Relaxed point defects in InN (F-43m)

Each is one defect in a periodic cell, named by the atoms that it adds and removes. Nearby atoms may have rearranged, and its site needn't be the most stable one. Unless it was free, the lattice is the bulk crystal's, which may come from another functional.

C in place of one N atom (CIn64N63, charge +1, atomic moments summing to 1.5 μB), loosely relaxed in r2SCAN:
128
Lattice="-9.9979 0 9.9979 0 9.9979 9.9979 -9.9979 9.9979 0" pbc="T T T"
In -7.494 7.497 0.005
In -0.032 2.516 2.508
In -7.499 4.998 2.499
In -2.511 5.009 2.503
In -9.993 7.5 2.503
In -4.99 7.49 2.508
N -3.752 3.748 3.75
N -6.247 6.245 3.751
N -8.739 8.735 3.76
N -11.264 11.244 3.762
In -2.509 2.509 5.008
In -5 4.999 5.001
In -0.008 5.005 5.006
In -12.496 7.497 4.999
In -7.49 7.492 5.008
In -2.5 7.497 5
In -9.99 9.996 4.997
In -4.986 9.991 5.013
In -7.496 12.49 4.997
N -6.25 3.746 6.249
N -8.753 6.249 6.247
N -11.246 8.749 6.243
N -13.747 11.239 6.249
N -8.748 11.248 6.247
N -3.749 6.246 6.251
N -6.247 8.745 6.255
N -11.248 13.746 6.253
In -4.989 2.507 7.49
In -7.496 5.009 7.488
In -2.5 5.001 7.5
In -14.995 7.496 7.499
In -9.998 7.501 7.498
In -5 7.497 7.499
In -0.007 7.493 7.491
In -12.492 9.994 7.502
In -7.499 9.999 7.499
In -2.517 9.993 7.482
In -9.995 12.494 7.502
In -5.002 12.497 7.497
In -7.497 14.993 7.501
N -8.749 3.759 8.736
N -11.25 6.251 8.743
N -13.748 8.748 8.747
N -8.749 8.748 8.747
N -3.753 8.746 8.749
N -16.233 11.243 8.737
N -11.248 11.247 8.748
N -6.25 11.248 8.748
N -8.748 13.747 8.749
N -6.251 6.247 8.751
N -13.745 13.745 8.751
N -11.246 16.246 8.751
In -7.487 2.512 9.967
In -10.004 5.004 9.993
In -4.994 5.005 9.992
In -12.496 7.499 9.997
In -7.502 7.502 10
In -2.508 7.494 9.99
In -14.992 9.992 10.005
In -9.997 9.998 9.999
In -5.004 10 9.998
In -12.493 12.495 10.002
In -7.499 12.497 9.999
In -2.507 12.499 9.991
In -9.995 14.995 10.001
In -5.002 14.996 9.997
N -11.264 3.761 11.246
N -13.749 6.249 11.242
N -8.75 6.244 11.247
N -11.249 8.748 11.247
N -6.25 8.748 11.248
N -13.749 11.248 11.249
N -8.749 11.248 11.248
N -3.749 11.248 11.247
N -16.244 13.746 11.244
N -11.247 13.747 11.248
N -6.25 13.748 11.247
N -8.748 16.25 11.248
N -11.25 18.743 11.241
N -16.234 8.736 11.256
C -18.741 11.233 11.265
N -13.747 16.246 11.252
In -7.5 5.001 12.498
In -9.998 7.501 12.495
In -5.004 7.5 12.498
In -17.468 9.999 12.52
In -12.496 9.998 12.498
In -7.501 9.999 12.497
In -2.506 9.996 12.495
In -14.994 12.493 12.505
In -9.997 12.497 12.498
In -5.003 12.496 12.495
In -12.493 14.995 12.499
N -11.247 6.248 13.746
N -13.742 8.745 13.749
N -8.749 8.747 13.748
N -11.249 11.248 13.747
N -6.249 11.247 13.748
N -8.749 13.748 13.747
N -13.746 13.75 13.746
N -16.247 16.244 13.748
N -11.246 16.249 13.745
N -13.747 18.743 13.747
N -16.217 11.246 13.775
N -18.751 13.751 13.752
In -7.497 7.5 14.994
In -9.998 10 14.993
In -5.004 9.994 14.993
In -12.497 12.499 14.996
In -7.502 12.496 14.994
In -14.996 14.995 14.998
In -9.998 14.996 14.995
N -11.247 8.747 16.244
N -8.75 11.248 16.249
N -13.748 11.255 16.245
N -16.249 13.747 16.244
N -11.249 13.75 16.244
N -18.742 16.246 16.247
N -13.748 16.247 16.244
N -16.247 18.744 16.25
In -7.502 9.997 17.491
In -10.005 12.497 17.492
In -12.499 14.996 17.495
N -11.278 11.248 18.718
N -13.752 13.75 18.742
N -16.249 16.248 18.745
N -18.75 18.741 18.744
In -10.029 10.009 19.961

C in place of one N atom (CIn64N63, atomic moments summing to 0.7 μB), relaxed in r2SCAN:
128
Lattice="-9.9979 0 9.9979 0 9.9979 9.9979 -9.9979 9.9979 0" pbc="T T T"
In -7.498 7.499 -0.001
In -2.507 5.006 2.5
In -9.998 7.5 2.497
In -4.995 7.49 2.504
In -7.495 9.985 2.507
N -3.75 3.744 3.749
N -11.238 11.255 3.74
N -6.246 6.238 3.753
N -8.745 8.724 3.767
In -2.498 2.504 4.996
In -4.998 4.994 4.999
In -0.003 5.008 5.007
In -12.496 7.499 4.996
In -7.493 7.49 5.005
In -2.503 7.497 4.998
In -9.989 9.996 4.993
In -4.995 9.996 5.004
N -8.753 6.247 6.247
N -3.751 6.242 6.249
N -11.248 8.753 6.244
N -13.749 11.247 6.248
N -8.748 11.247 6.247
N -11.25 13.742 6.248
N -6.25 3.743 6.251
N -6.248 8.743 6.252
In -5.002 2.502 7.5
In -7.498 5.008 7.489
In -2.503 4.993 7.497
In -14.998 7.499 7.497
In -9.998 7.501 7.495
In -5 7.497 7.498
In -0.007 7.488 7.49
In -12.496 9.996 7.499
In -7.497 9.998 7.498
In -2.506 9.995 7.492
In -9.996 12.495 7.498
N -8.757 3.769 8.728
N -6.249 6.246 8.748
N -11.254 6.257 8.741
N -8.748 8.747 8.747
N -3.753 8.743 8.746
N -13.752 8.754 8.746
N -11.249 11.247 8.748
N -6.248 11.247 8.748
N -13.752 13.74 8.749
N -8.748 13.747 8.747
N -11.253 16.236 8.744
N -16.261 11.249 8.757
In -12.489 2.495 9.994
In -7.51 2.545 9.994
In -14.996 4.998 9.996
In -10.006 5.008 9.993
In -4.995 5.005 9.995
In -12.502 7.501 9.996
In -7.499 7.499 9.998
In -2.504 7.491 9.989
In -15.003 9.994 10.009
In -9.998 9.997 9.998
In -4.997 9.998 9.997
In -12.497 12.495 10.001
In -7.498 12.497 9.997
In -9.998 14.996 9.998
N -11.264 3.77 11.245
N -13.748 6.248 11.244
N -8.749 6.249 11.247
N -11.25 8.748 11.246
N -6.248 8.748 11.247
N -13.75 11.247 11.247
N -8.749 11.247 11.246
N -3.747 11.247 11.246
N -11.249 13.746 11.247
N -6.248 13.746 11.247
N -16.239 13.76 11.249
N -13.748 16.244 11.248
N -8.748 16.245 11.247
N -11.26 18.727 11.239
N -16.23 8.726 11.252
C -18.756 11.216 11.254
In -9.981 2.548 12.493
In -7.494 5.009 12.502
In -10 7.499 12.497
In -4.995 7.502 12.496
In -12.5 9.997 12.498
In -7.5 9.997 12.495
In -2.49 9.997 12.484
In -15.005 12.492 12.501
In -9.999 12.497 12.496
In -4.999 12.495 12.493
In -12.499 14.996 12.498
In -7.499 14.996 12.496
N -11.25 6.249 13.748
N -13.746 8.744 13.749
N -8.749 8.748 13.747
N -11.249 11.247 13.745
N -6.249 11.247 13.745
N -13.749 13.747 13.744
N -8.748 13.745 13.747
N -11.249 16.246 13.746
N -16.24 16.256 13.75
N -13.74 18.753 13.743
N -16.232 11.24 13.764
N -18.74 13.775 13.769
In -7.499 7.501 14.998
In -10.002 9.997 14.996
In -5 9.997 14.991
In -17.492 12.495 14.993
In -12.501 12.497 14.996
In -7.502 12.494 14.996
In -14.996 14.998 14.996
In -10 14.995 14.995
N -11.251 8.743 16.242
N -13.748 11.248 16.246
N -8.75 11.246 16.247
N -16.245 13.748 16.246
N -11.25 13.747 16.243
N -18.742 16.246 16.246
N -13.746 16.251 16.244
N -16.244 18.751 16.246
In -7.509 9.991 17.496
In -14.995 12.499 17.496
In -10.007 12.493 17.496
In -17.495 14.997 17.495
In -12.499 14.997 17.494
N -11.263 11.239 18.727
N -13.744 13.747 18.746
N -16.244 16.246 18.744
N -18.749 18.718 18.721
In -9.994 9.985 19.978

Zn in place of one In atom (In26N27Zn, charge -1), loosely relaxed in r2SCAN:
54
Lattice="-7.4985 0 7.4985 0 7.4985 7.4985 -7.4985 7.4985 0" pbc="T T T"
N -3.748 3.75 3.749
N -6.247 6.249 3.751
N -8.748 8.75 3.75
In -2.498 2.501 4.996
In -4.999 4.999 4.996
In -7.498 7.5 4.993
N -6.246 3.751 6.249
N -3.751 6.247 6.248
N -11.244 8.752 6.248
N -8.75 11.248 6.248
N -8.746 6.251 6.253
N -6.25 8.748 6.252
In -7.498 4.994 7.498
Zn -14.995 7.502 7.503
In -10.002 7.5 7.498
In -4.994 7.499 7.497
In -12.525 9.969 7.507
In -7.498 10.005 7.498
In -9.969 12.528 7.507
N -6.249 6.251 8.75
N -13.799 8.695 8.69
N -8.746 8.749 8.75
N -11.247 11.248 8.741
N -8.697 13.801 8.693
N -8.748 3.748 8.751
N -11.247 6.249 8.751
N -3.748 8.75 8.75
N -6.247 11.251 8.751
In -9.997 5 9.994
In -12.526 7.512 9.967
In -7.498 7.5 10.003
In -14.983 9.968 9.966
In -9.999 10.001 10
In -4.998 9.999 9.994
In -12.496 12.497 10
In -7.511 12.53 9.967
In -9.968 14.986 9.967
N -8.75 6.248 11.248
N -6.246 8.752 11.248
N -11.246 8.738 11.251
N -13.757 11.25 11.251
N -8.737 11.248 11.252
N -11.248 13.759 11.251
In -9.966 7.509 12.528
In -12.495 10.001 12.496
In -7.508 9.966 12.529
In -14.986 12.531 12.528
In -9.999 12.497 12.497
In -12.527 14.989 12.527
N -8.685 8.684 13.807
N -11.247 11.249 13.762
N -13.809 13.813 13.805
In -9.965 9.966 14.983
In -12.529 12.532 14.983

Zn in place of one In atom (In26N27Zn, charge +1), loosely relaxed in r2SCAN:
54
Lattice="-7.4985 0 7.4985 0 7.4985 7.4985 -7.4985 7.4985 0" pbc="T T T"
In -5.076 5.197 0.131
N -8.714 8.673 3.647
N -3.717 3.73 3.728
N -6.222 6.242 3.717
In -0.129 4.682 4.68
In -9.927 9.959 4.901
In -10.075 5.041 5.035
In -4.996 4.967 4.963
In -7.479 7.473 4.969
In -2.498 7.468 4.99
In -5.004 9.971 4.983
In -5.087 0.126 5.202
N -6.221 3.721 6.242
N -8.726 6.236 6.232
N -3.762 6.22 6.218
N -6.254 8.736 6.228
N -11.079 8.78 6.214
N -8.693 11.238 6.226
N -13.654 7.234 7.237
In -12.371 10.014 7.414
In -7.483 4.973 7.468
In -2.506 4.986 7.462
In -9.905 7.515 7.509
In -5.015 7.47 7.471
Zn -0.584 7.465 7.473
In -7.443 10.002 7.51
In -2.658 10.036 7.482
N -13.427 8.315 8.322
N -8.716 3.652 8.677
N -6.259 6.229 8.738
N -11.076 6.227 8.785
N -8.693 8.776 8.775
N -3.852 8.76 8.763
N -11.225 11.24 8.751
N -6.292 11.317 8.776
N -8.889 13.771 8.774
In -14.974 9.702 9.696
In -9.929 4.91 9.958
In -5.009 4.982 9.969
In -12.368 7.418 10.017
In -7.448 7.511 10.002
In -2.662 7.479 10.037
In -9.959 10.015 10.011
In -5.065 10.022 10.025
In -7.574 12.564 9.996
N -13.745 11.027 11.033
N -8.697 6.227 11.242
N -11.219 8.751 11.242
N -6.296 8.773 11.321
N -8.792 11.3 11.3
N -11.443 13.775 11.375
In -7.574 10.002 12.563
N -8.875 8.775 13.783
N -11.434 11.372 13.774

Zn in place of one In atom (In26N27Zn, atomic moments summing to 0.8 μB), loosely relaxed in r2SCAN:
54
Lattice="-7.4985 0 7.4985 0 7.4985 7.4985 -7.4985 7.4985 0" pbc="T T T"
N -3.744 3.748 3.751
N -6.242 6.246 3.752
N -8.744 8.748 3.752
In -2.495 2.499 4.993
In -4.994 4.997 4.993
In -7.494 7.497 4.994
N -6.244 3.747 6.248
N -8.744 6.247 6.249
N -3.743 6.247 6.249
N -11.244 8.747 6.248
N -6.244 8.746 6.249
N -8.743 11.247 6.247
Zn -7.492 0.002 7.488
In -7.496 4.995 7.496
In -9.997 7.496 7.495
In -4.991 7.499 7.495
In -12.521 9.968 7.494
In -7.492 9.999 7.495
In -9.963 12.525 7.494
N -8.744 3.746 8.748
N -11.244 6.246 8.747
N -6.245 6.248 8.746
N -13.8 8.687 8.693
N -8.743 8.747 8.746
N -3.743 8.748 8.748
N -11.243 11.247 8.737
N -6.243 11.247 8.748
N -8.685 13.803 8.694
In -9.995 4.996 9.989
In -4.996 4.999 9.994
In -12.518 7.501 9.968
In -7.494 7.497 9.996
In -14.986 9.97 9.967
In -9.993 9.996 9.995
In -4.992 9.998 9.989
In -7.499 12.521 9.968
In -9.966 14.992 9.967
N -8.745 6.245 11.245
N -11.242 8.737 11.247
N -6.242 8.749 11.245
N -13.751 11.246 11.246
N -8.734 11.246 11.247
N -11.243 13.755 11.246
In -9.962 7.505 12.518
In -12.491 9.998 12.495
In -7.503 9.966 12.518
In -14.982 12.527 12.517
In -9.996 12.494 12.495
In -12.523 14.987 12.516
N -8.676 8.679 13.809
N -11.243 11.245 13.758
N -13.808 13.812 13.808
In -9.962 9.966 14.981
In -12.523 12.526 14.98

O in place of one N atom (In27N26O), relaxed in r2SCAN:
54
Lattice="7.4984 0 -7.4984 -7.4984 -7.4984 0 0 7.4984 -7.4984" pbc="T T T"
O 1.254 1.252 -13.746
N 3.747 3.745 -13.738
N 6.26 6.258 -13.738
N 1.247 -1.241 -11.252
N -1.239 1.245 -11.252
N 3.747 1.259 -11.252
N 1.261 3.745 -11.252
N 6.252 3.753 -11.245
N 3.755 6.25 -11.245
In -2.495 -2.497 -9.996
In 0.005 0.003 -9.986
In -2.495 2.503 -9.996
In 2.504 2.501 -9.986
In 0.004 5.001 -9.996
N 1.247 -3.753 -8.74
N -1.246 -1.248 -8.748
N 3.754 -1.247 -8.746
N -3.751 1.245 -8.74
N 1.254 1.252 -8.746
N 6.26 1.259 -8.74
N -1.245 3.752 -8.746
N 3.755 3.753 -8.748
N 1.261 6.258 -8.74
In 0.005 -2.487 -7.496
In -2.485 0.003 -7.496
In 2.503 0.004 -7.495
In 0.006 2.501 -7.495
In 4.994 2.501 -7.496
In -2.495 5.002 -7.498
In 2.503 4.992 -7.496
N -1.239 -3.753 -6.254
N -3.751 -1.241 -6.254
N 1.254 -1.246 -6.247
N -1.244 1.252 -6.247
N 3.753 1.252 -6.247
N 1.254 3.751 -6.247
In -4.996 -4.998 -4.999
In -0.034 -4.958 -4.959
In -2.495 -2.497 -4.996
In 2.504 -2.487 -4.998
In -4.956 -0.036 -4.959
In 0.006 0.004 -4.999
In 4.994 0.003 -4.998
In -2.485 2.501 -4.998
In 0.005 4.992 -4.998
N -3.745 -3.747 -3.748
N -1.245 -1.247 -3.748
N 1.254 1.252 -3.748
In -4.993 -2.497 -2.498
In -2.495 0.002 -2.498
In 2.503 0.003 -2.507
In 0.005 2.501 -2.508
In -4.956 -4.958 -0.037
In -0.034 -0.036 -0.037

One interstitial H atom (HIn16N16), relaxed in r2SCAN with the lattice free:
33
Lattice="-4.9892 4.9892 4.9892 -10.0129 -0.0691 10.013 10.0129 -10.0129 0.069" pbc="T T T"
In 7.478 -7.494 0.08
In 0.062 -0.078 0.133
In -2.499 -0.013 2.518
H 4.5 -4.517 3.057
N 3.904 -3.92 3.654
N 6.268 -6.285 3.812
N 1.285 -1.302 3.766
N -1.233 1.216 3.767
In 0.014 -0.031 5.027
In -2.486 2.47 5.007
N -3.769 1.222 6.244
N 1.285 -3.808 6.272
N -1.243 -1.296 6.279
N -6.262 3.694 6.268
In 0.062 -7.441 7.496
In 0.014 -2.548 7.543
In -2.623 -0.113 7.462
In -5.008 2.448 7.527
In -2.499 -5.056 7.562
N -1.233 -3.808 8.79
N -3.769 -1.33 8.796
N -6.256 1.182 8.756
N -8.734 3.718 8.762
In -2.486 -2.567 10.044
In -5.008 -0.047 10.022
In -7.497 2.435 10.01
In -0.004 -5.056 10.056
N -1.233 -6.36 11.296
N -3.745 -3.831 11.302
N -6.262 -1.306 11.268
N -8.734 1.187 11.292
In -10.017 2.413 12.531
In -2.493 -5.089 12.567

One interstitial F atom (FIn32N32), relaxed in r2SCAN with the lattice free:
65
Lattice="0 0 -10.0244 10.0244 0 0 0 -10.0244 0" pbc="T T T"
N 1.274 -8.753 -8.768
N 6.275 -8.759 -8.774
N 3.771 -6.256 -8.772
N 8.784 -6.256 -8.758
N 1.268 -3.753 -8.774
N 6.269 -3.759 -8.768
N 3.771 -1.244 -8.758
N 8.784 -1.244 -8.683
In 2.52 -10.014 -7.522
In 7.526 -10.011 -7.504
In 0.013 -7.507 -7.522
In 5.024 -7.509 -7.524
In 2.518 -5.003 -7.524
In 7.529 -5.005 -7.522
In 0.016 -2.501 -7.504
In 5.022 -2.498 -7.522
N 3.771 -8.757 -6.271
N 8.784 -8.743 -6.271
N 1.27 -6.256 -6.271
N 6.273 -6.256 -6.271
N 3.771 -3.755 -6.271
N 8.784 -3.769 -6.271
N 1.285 -1.244 -6.271
N 6.258 -1.244 -6.271
In 0.016 -10.011 -5.038
In 5.022 -10.014 -5.02
In 2.518 -7.509 -5.018
In 7.529 -7.507 -5.02
In 0.013 -5.005 -5.02
In 5.024 -5.003 -5.018
In 2.52 -2.498 -5.02
In 7.526 -2.501 -5.038
N 8.784 -1.244 -3.858
N 1.268 -8.759 -3.767
N 6.269 -8.753 -3.774
N 3.771 -6.256 -3.77
N 8.784 -6.256 -3.784
N 1.274 -3.759 -3.774
N 6.275 -3.753 -3.767
N 3.771 -1.244 -3.784
In 2.538 -10.011 -2.516
In 7.531 -10.015 -2.512
In 0.016 -7.489 -2.516
In 5.022 -7.507 -2.513
In 2.52 -5.005 -2.513
In 7.526 -5.023 -2.516
In 0.012 -2.497 -2.512
In 5.005 -2.501 -2.516
N 3.771 -8.743 -1.259
N 8.784 -8.668 -1.259
N 1.285 -6.256 -1.259
N 6.258 -6.256 -1.259
N 3.771 -3.769 -1.259
N 8.784 -3.844 -1.259
N 1.359 -1.244 -1.259
N 6.184 -1.244 -1.259
F 8.784 -1.244 -1.259
In 0.012 -10.015 -0.006
In 5.005 -10.011 -0.001
In 2.52 -7.507 -0.004
In 7.526 -7.489 -0.001
In 0.016 -5.023 -0.001
In 5.022 -5.005 -0.004
In 2.538 -2.501 -0.001
In 7.531 -2.497 -0.006

One interstitial He atom (HeIn32N32), relaxed in r2SCAN with the lattice free:
65
Lattice="0 0 -10.0117 10.0117 0 0 0 -10.0117 0" pbc="T T T"
N 6.256 -8.75 -8.765
N 3.751 -6.245 -8.765
N 8.749 -6.247 -8.768
N 1.241 -3.754 -8.765
N 6.255 -3.753 -8.768
N 8.747 -1.249 -8.765
N 1.221 -8.731 -8.746
N 3.771 -1.269 -8.746
In 2.496 -10.006 -7.495
In 7.502 -10.006 -7.511
In 5 -7.502 -7.517
In 9.994 -7.492 -7.507
In 2.496 -5 -7.511
In 7.502 -5 -7.516
In 5.009 -2.507 -7.507
In 10.004 -2.498 -7.517
N 3.751 -8.75 -6.26
N 8.749 -8.753 -6.262
N 6.25 -6.251 -6.266
N 1.243 -6.247 -6.262
N 3.748 -3.753 -6.262
N 8.753 -3.749 -6.266
N 1.241 -1.249 -6.26
N 6.255 -1.246 -6.262
In 5.005 -10.006 -5.015
In 9.999 -10.006 -5.015
In 2.496 -7.497 -5.015
In 7.502 -7.501 -5.015
In 5.001 -5 -5.015
In 10.003 -5 -5.015
In 2.496 -2.503 -5.015
In 7.502 -2.499 -5.015
N 1.241 -8.75 -3.769
N 6.255 -8.753 -3.768
N 8.753 -6.251 -3.763
N 3.748 -6.247 -3.768
N 1.243 -3.753 -3.768
N 6.25 -3.749 -3.763
N 3.751 -1.249 -3.769
N 8.749 -1.246 -3.768
In 2.496 -10.006 -2.534
In 7.502 -10.006 -2.518
In 5.009 -7.492 -2.522
In 10.004 -7.502 -2.513
In 2.496 -5 -2.518
In 7.502 -5 -2.514
In 5 -2.498 -2.513
In 9.994 -2.507 -2.522
N 8.747 -8.75 -1.264
N 3.771 -8.731 -1.284
N 1.241 -6.245 -1.264
N 6.255 -6.247 -1.261
N 3.751 -3.754 -1.264
N 8.749 -3.753 -1.261
N 1.221 -1.269 -1.284
N 6.256 -1.249 -1.264
He 2.496 -10.006 -0.009
In 5.021 -10.006 -0.009
In 9.982 -10.006 -0.009
In 2.496 -7.48 -0.009
In 7.502 -7.497 -0.009
In 5.005 -5 -0.009
In 9.999 -5 -0.009
In 2.496 -2.52 -0.009
In 7.502 -2.503 -0.009
